Relaxed surfaces of YGe5 (Cmcm)

Miller indices refer to the conventional cell with roughly a = 4.0 Å, b = 31.9 Å, c = 3.9 Å. A slab's termination, or an adsorbate's site, needn't be the most stable one. Unless it was free, the lattice is the bulk crystal's, which may come from another functional.

A (010) slab (10 Ge and 2 Y atoms), relaxed in RPBE:
12
Lattice="3.9086 0 0 0 4.0295 0 0 0 28.7559" pbc="T T F"
Ge 2.931 0 7.647
Ge 0.977 2.015 7.784
Ge 2.931 0 10.195
Ge 0.977 2.015 10.332
Y 0.977 0 12.613
Ge 2.931 2.015 13.551
Ge 0.977 2.015 15.205
Y 2.931 0 16.143
Ge 2.931 2.015 18.424
Ge 0.977 0 18.561
Ge 2.931 2.015 20.972
Ge 0.977 0 21.108

A (010) slab with H added as an adsorbate (20 Ge, 1 H and 4 Y atoms), relaxed in RPBE with the first 16 atoms held:
25
Lattice="3.9086 4.0295 0 -3.9086 4.0295 0 0 0 28.7559" pbc="T T F"
Ge -0.977 4.03 6.397
Ge 2.931 4.03 6.397
Ge 0.977 2.015 6.534
Ge 0.977 6.044 6.534
Ge -0.977 4.03 8.945
Ge 2.931 4.03 8.945
Ge 0.977 2.015 9.082
Ge 0.977 6.044 9.082
Y -2.931 4.03 11.363
Y 0.977 4.03 11.363
Ge -0.977 2.015 12.301
Ge -0.977 6.044 12.301
Ge 0.977 2.015 13.955
Ge 0.977 6.044 13.955
Y -0.977 4.03 14.893
Y 2.931 4.03 14.893
Ge -0.989 2.015 17.147
Ge 0.978 4.021 17.218
Ge -0.986 6.038 17.233
Ge -2.926 4.048 17.347
Ge -1.052 2.108 19.698
Ge 1.062 3.973 19.753
Ge -0.705 5.98 19.791
Ge -3.227 4.108 19.894
H -1.93 5.05 20.638

A (010) slab with H added as an adsorbate (20 Ge, 1 H and 4 Y atoms), relaxed in RPBE with the first 16 atoms held:
25
Lattice="3.9086 4.0295 0 -3.9086 4.0295 0 0 0 28.7559" pbc="T T F"
Ge -0.977 4.03 6.397
Ge 2.931 4.03 6.397
Ge 0.977 2.015 6.534
Ge 0.977 6.044 6.534
Ge -0.977 4.03 8.945
Ge 2.931 4.03 8.945
Ge 0.977 2.015 9.082
Ge 0.977 6.044 9.082
Y -2.931 4.03 11.363
Y 0.977 4.03 11.363
Ge -0.977 2.015 12.301
Ge -0.977 6.044 12.301
Ge 0.977 2.015 13.955
Ge 0.977 6.044 13.955
Y -0.977 4.03 14.893
Y 2.931 4.03 14.893
Ge -1.002 2.051 17.143
Ge -1.002 6.008 17.143
Ge 0.989 4.03 17.322
Ge -3.055 4.03 17.462
Ge -0.855 2.071 19.671
Ge -0.855 5.988 19.671
Ge 1.201 4.03 19.872
Ge -2.518 4.03 20.009
H -3.263 4.03 21.389

A (010) slab with H added as an adsorbate (20 Ge, 1 H and 4 Y atoms), relaxed in RPBE with the first 16 atoms held:
25
Lattice="3.9086 4.0295 0 -3.9086 4.0295 0 0 0 28.7559" pbc="T T F"
Ge -0.977 4.03 6.397
Ge 2.931 4.03 6.397
Ge 0.977 2.015 6.534
Ge 0.977 6.044 6.534
Ge -0.977 4.03 8.945
Ge 2.931 4.03 8.945
Ge 0.977 2.015 9.082
Ge 0.977 6.044 9.082
Y -2.931 4.03 11.363
Y 0.977 4.03 11.363
Ge -0.977 2.015 12.301
Ge -0.977 6.044 12.301
Ge 0.977 2.015 13.955
Ge 0.977 6.044 13.955
Y -0.977 4.03 14.893
Y 2.931 4.03 14.893
H -2.929 4.493 15.633
Ge -0.955 6.064 17.248
Ge -0.998 2.03 17.269
Ge 0.978 4.002 17.299
Ge -2.934 3.884 17.363
Ge -1.009 2.116 19.835
Ge 0.976 4.102 19.84
Ge -0.949 6.148 19.809
Ge -2.933 4.193 19.94

A (010) slab (20 Ge and 4 Y atoms), relaxed in RPBE with the first 16 atoms held:
24
Lattice="3.9086 4.0295 0 -3.9086 4.0295 0 0 0 28.7559" pbc="T T F"
Ge -0.977 4.03 6.397
Ge 2.931 4.03 6.397
Ge 0.977 2.015 6.534
Ge 0.977 6.044 6.534
Ge -0.977 4.03 8.945
Ge 2.931 4.03 8.945
Ge 0.977 2.015 9.082
Ge 0.977 6.044 9.082
Y -2.931 4.03 11.363
Y 0.977 4.03 11.363
Ge -0.977 2.015 12.301
Ge -0.977 6.044 12.301
Ge 0.977 2.015 13.955
Ge 0.977 6.044 13.955
Y -0.977 4.03 14.893
Y 2.931 4.03 14.893
Ge -0.975 2.005 17.159
Ge -0.979 6.034 17.159
Ge -2.932 4.016 17.355
Ge 0.977 4.021 17.357
Ge -0.976 2.002 19.713
Ge -0.979 6.032 19.713
Ge -2.931 4.009 19.911
Ge 0.977 4.015 19.912
